Relaxed surfaces of BaCo2Ni3O10 (C2/m)

Miller indices refer to the conventional cell with roughly a = 4.8 Å, b = 13.9 Å, c = 6.4 Å, beta = 103.2°. A slab's termination, or an adsorbate's site, needn't be the most stable one. Unless it was free, the lattice is the bulk crystal's, which may come from another functional.

A (13-1) slab (4 Ba, 8 Co, 12 Ni and 40 O atoms), relaxed in r2SCAN+rVV10+U with the first 25 atoms held:
64
Lattice="7.039 0 0 -3.3893 9.4266 0 0 0 29.2251" pbc="T T F"
O -1.033 4.765 12.321
Co 3.65 8.396 12.41
O 4.679 2.623 12.557
O 0.1 2.3 12.907
Ni 4.779 5.937 13.04
O 5.778 0.189 13.156
O -2.129 9.238 13.565
Ni -1.13 3.489 13.681
O 3.549 7.127 13.814
O -1.03 6.804 14.164
Co 0 1.03 14.311
O 4.682 4.662 14.4
O 0.097 4.3 14.793
Ni -2.26 7.981 14.927
Ba 1.26 7.981 14.927
O 5.812 2.235 15.061
O 1.227 1.873 15.453
Co -1.13 5.505 15.542
O 3.549 9.159 15.689
O -1.03 8.835 16.04
Ni 0 3.046 16.172
O -2.39 6.724 16.288
O 0.131 6.346 16.697
Ni 1.13 0.598 16.813
O -1.23 4.236 16.946
O 5.131 3.267 8.006
O 6.189 0.732 8.595
Ni 3.882 4.323 8.705
Ba 0.316 4.557 9.164
O 3.869 7.75 9.224
Co 5.022 1.906 9.252
O 2.61 5.475 9.28
O 5.02 5.274 9.837
Ni 2.73 8.912 9.884
O 3.578 3.005 9.966
O -0.946 2.718 10.479
Ni 3.698 6.425 10.476
O 4.744 0.598 10.607
O 0.156 0.302 11.084
Co 4.792 3.93 11.18
O 2.451 7.565 11.186
O -2.149 7.215 11.678
Ni 5.921 1.446 11.809
Ba 2.483 1.415 11.893
O 3.562 5.128 11.891
O 1.19 3.893 17.341
Co -1.142 7.565 17.438
O -0.108 1.761 17.512
O 2.308 1.415 17.988
Ba 3.552 4.834 18.143
Ni -0.019 5.086 18.059
O -2.401 8.738 18.143
O 0.056 8.429 18.615
Co 1.057 2.556 18.797
O -1.27 6.279 18.799
O 1.193 5.948 19.197
Ni 2.101 0.105 19.321
O -0.207 3.843 19.439
O 2.187 3.555 19.855
Ni -0.133 7.143 19.944
O 0.9 1.243 19.975
Co 0.945 4.725 20.502
O -1.26 8.318 20.628
O -0.073 5.932 21.274
